Relaxed point defects in Hf5CN4 (R-3m)

Each is one defect in a periodic cell, named by the atoms that it adds and removes. Nearby atoms may have rearranged, and its site needn't be the most stable one. Unless it was free, the lattice is the bulk crystal's, which may come from another functional.

Sb in place of one Hf atom (C9Hf44N36Sb), relaxed in r2SCAN:
90
Lattice="4.8312 8.3678 0 -9.6623 0 0 0 -1.8595 13.1123" pbc="T T T"
Hf -6.438 0 0.004
Hf -3.219 0.001 0.005
Hf 0.003 0.009 0.006
Hf -4.828 2.79 0.018
Hf -1.602 2.788 0
Hf 1.608 2.788 0
Hf -3.215 5.582 0.02
Hf 3.221 5.582 0.02
N -8.044 0.932 1.309
N -4.829 0.923 1.314
N -1.613 0.932 1.309
N -6.445 3.718 1.316
N -3.212 3.718 1.316
N 0.003 3.725 1.311
N -4.828 6.51 1.314
N -1.599 6.511 1.315
N 1.605 6.511 1.315
Hf -6.435 1.862 2.585
Hf -3.222 1.862 2.585
Hf 0.003 1.856 2.578
Hf -4.828 4.647 2.593
Hf -1.611 4.649 2.596
Hf 1.616 4.649 2.596
Hf -3.222 7.441 2.582
Hf 0.003 7.442 2.604
Hf 3.227 7.441 2.582
N -6.44 0.001 3.869
N -3.217 0.001 3.87
N 0.003 0.003 3.873
N -4.828 2.791 3.876
N -1.605 2.792 3.87
N 1.611 2.792 3.869
N -3.215 5.581 3.873
N 0.003 5.578 3.872
N 3.221 5.581 3.873
Hf -8.02 0.947 5.217
Hf -1.637 0.947 5.217
Hf 0.003 3.748 5.241
Hf -4.829 6.476 5.215
Hf -1.583 6.496 5.24
Hf 1.589 6.496 5.24
Hf -4.828 0.93 5.262
Hf -6.438 3.719 5.261
Hf -3.219 3.719 5.261
C 0.003 1.884 6.523
C -3.199 7.428 6.521
C 3.205 7.428 6.522
C -4.829 -0.925 6.558
C -6.443 1.859 6.559
C -3.214 1.859 6.559
C -1.611 4.648 6.556
C 1.616 4.648 6.556
C -4.828 4.654 6.558
Sb 0.003 0.002 7.637
Hf -6.413 0.011 7.863
Hf -3.244 0.011 7.862
Hf -4.828 2.788 7.855
Hf -1.627 2.807 7.863
Hf 1.633 2.807 7.863
Hf -3.213 5.557 7.864
Hf 0.003 5.584 7.854
Hf 3.218 5.556 7.864
N 0.003 3.715 9.237
N -1.614 6.513 9.237
N 1.619 6.513 9.237
N -4.828 0.935 9.253
N -7.944 0.993 9.319
N -1.713 0.992 9.319
N -6.434 3.719 9.253
N -3.222 3.719 9.253
N -4.829 6.384 9.317
Hf -8.058 -0.923 10.507
Hf -4.829 -0.932 10.528
Hf -1.598 -0.923 10.507
Hf 0.003 1.856 10.514
Hf -1.603 4.651 10.531
Hf 1.609 4.65 10.531
Hf -6.409 1.879 10.561
Hf -3.247 1.879 10.561
Hf -4.828 4.615 10.561
N -6.442 -0.001 11.806
N -3.215 -0.001 11.806
N 0.003 0.002 11.791
N -1.606 2.788 11.808
N 1.612 2.789 11.808
N -3.218 5.587 11.805
N 0.003 5.583 11.808
N 3.223 5.587 11.805
N -4.828 2.79 11.854
Hf 0.002 3.722 13.108

Sb in place of one C atom (C8Hf45N36Sb), relaxed in r2SCAN:
90
Lattice="4.8312 8.3678 0 -9.6623 0 0 0 -1.8595 13.1123" pbc="T T T"
Hf 0 0.007 0.013
Hf -4.831 2.789 0
Hf -1.602 2.789 0
Hf 1.602 2.789 0
Hf -6.44 5.574 0.01
Hf -3.222 5.574 0.01
N -8.048 0.931 1.304
N -4.831 0.933 1.287
N -1.614 0.931 1.304
N -6.431 3.719 1.297
N -3.231 3.719 1.297
N 0 3.719 1.303
N -4.831 6.5 1.296
N -1.611 6.509 1.28
N 1.611 6.509 1.28
Hf -6.435 1.876 2.557
Hf -3.228 1.876 2.557
Hf 0 1.862 2.603
Hf -1.626 4.649 2.553
Hf 1.626 4.649 2.553
Hf -4.831 4.654 2.596
Hf -3.23 7.422 2.555
Hf 0 7.435 2.572
Hf 3.23 7.422 2.555
N -6.386 -0.028 3.805
N -3.276 -0.028 3.805
N 0 -0.026 3.842
N -1.63 2.803 3.843
N 1.63 2.803 3.843
N 0 5.64 3.805
N -4.831 2.792 3.858
N -3.222 5.576 3.859
N 3.222 5.576 3.859
Hf -7.85 0.81 5.099
Hf -1.812 0.81 5.099
Hf 0 3.954 5.1
Hf -4.831 0.936 5.259
Hf -6.443 3.718 5.257
Hf -3.219 3.718 5.257
Hf -4.831 6.508 5.261
Hf -1.617 6.505 5.258
Hf 1.617 6.505 5.258
C -6.426 1.86 6.556
C -3.236 1.86 6.556
Sb 0 1.86 6.556
C -4.831 4.65 6.558
C -1.616 4.664 6.557
C 1.616 4.664 6.557
C -3.215 7.423 6.555
C 0 7.437 6.555
C 3.215 7.423 6.555
Hf -6.443 0.001 7.856
Hf -3.219 0.001 7.856
Hf -4.831 2.783 7.853
Hf -3.214 5.582 7.855
Hf 0 5.579 7.851
Hf 3.214 5.582 7.855
Hf 0 -0.235 8.012
Hf -1.812 2.909 8.013
Hf 1.812 2.909 8.013
N -8.032 0.916 9.269
N -4.831 0.927 9.254
N -1.63 0.916 9.269
N -6.386 3.747 9.307
N -3.276 3.747 9.307
N 0 3.745 9.27
N -4.831 6.447 9.307
N -1.609 6.511 9.254
N 1.609 6.511 9.254
Hf -4.831 -0.935 10.516
Hf 0 1.857 10.509
Hf -4.831 4.652 10.54
Hf -8.037 -0.93 10.559
Hf -1.626 -0.93 10.559
Hf -6.435 1.843 10.555
Hf -3.228 1.843 10.555
Hf -1.601 4.665 10.558
Hf 1.601 4.665 10.558
N -6.431 0 11.815
N -3.231 0 11.815
N 0 0 11.809
N -4.831 2.786 11.826
N -1.614 2.788 11.808
N 1.614 2.788 11.808
N -3.22 5.577 11.832
N 0 5.587 11.816
N 3.22 5.577 11.832
Hf -6.44 -1.855 13.103
Hf -3.222 -1.855 13.103
Hf 0 3.712 13.099

Sb in place of one N atom (C9Hf45N35Sb), relaxed in r2SCAN:
90
Lattice="4.8312 8.3678 0 -9.6623 0 0 0 -1.8595 13.1123" pbc="T T T"
Hf 0 0.002 0.009
N 0 3.811 1.203
N -1.53 6.462 1.204
N 1.53 6.462 1.204
N -8.03 0.943 1.263
N -4.831 0.941 1.302
N -1.633 0.943 1.263
N -6.431 3.714 1.303
N -3.231 3.714 1.303
N -4.831 6.478 1.262
Hf 0 2.089 2.427
Hf -3.023 7.326 2.423
Hf 3.023 7.326 2.423
Hf -6.459 1.849 2.593
Hf -3.204 1.849 2.593
Hf -1.611 4.648 2.579
Hf 1.611 4.648 2.579
Hf -4.831 4.667 2.595
Hf 0 7.441 2.578
N -6.396 0.003 3.88
N -3.266 0.003 3.88
Sb 0 -0.001 3.888
N -4.831 2.791 3.866
N -1.635 2.828 3.882
N 1.635 2.828 3.882
N -3.202 5.538 3.878
N 3.202 5.538 3.878
N 0 5.579 3.869
Hf -4.831 0.926 5.28
Hf -6.443 3.719 5.278
Hf -3.22 3.719 5.278
Hf 0 3.711 5.264
Hf -1.617 6.512 5.265
Hf 1.617 6.512 5.265
Hf -7.893 1.02 5.418
Hf -1.77 1.02 5.418
Hf -4.831 6.326 5.42
C -6.393 1.887 6.638
C -3.269 1.887 6.638
C 0 1.878 6.601
C -4.831 4.593 6.638
C -1.606 4.652 6.567
C 1.606 4.652 6.567
C -3.206 7.429 6.602
C 0 7.433 6.568
C 3.206 7.429 6.602
Hf 0 5.579 7.848
Hf -6.429 -0.01 7.893
Hf -3.233 -0.01 7.893
Hf 0 -0.002 7.87
Hf -4.831 2.793 7.919
Hf -1.61 2.807 7.892
Hf 1.61 2.807 7.892
Hf -3.209 5.573 7.894
Hf 3.209 5.573 7.894
N 0 3.727 9.241
N -1.603 6.507 9.245
N 1.603 6.507 9.245
N -8.048 0.927 9.252
N -4.831 0.917 9.265
N -1.614 0.927 9.252
N -6.452 3.723 9.268
N -3.211 3.723 9.268
N -4.831 6.507 9.255
Hf -8.057 -0.93 10.523
Hf -4.831 -0.927 10.522
Hf -1.605 -0.93 10.523
Hf -6.437 1.856 10.526
Hf -3.225 1.856 10.526
Hf 0 1.853 10.506
Hf -4.831 4.65 10.529
Hf -1.612 4.654 10.508
Hf 1.612 4.654 10.508
N -6.437 0.002 11.789
N -3.225 0.002 11.789
N 0 0.001 11.792
N -4.831 2.783 11.792
N -1.61 2.788 11.766
N 1.61 2.788 11.766
N -3.219 5.582 11.793
N 0 5.579 11.771
N 3.219 5.582 11.793
Hf -6.428 -1.848 13.074
Hf -3.234 -1.848 13.074
Hf -8.037 0.934 13.073
Hf -4.831 0.93 13.107
Hf -1.625 0.934 13.073
Hf -6.44 3.702 13.071
Hf -3.222 3.702 13.071
Hf 0 3.716 13.076
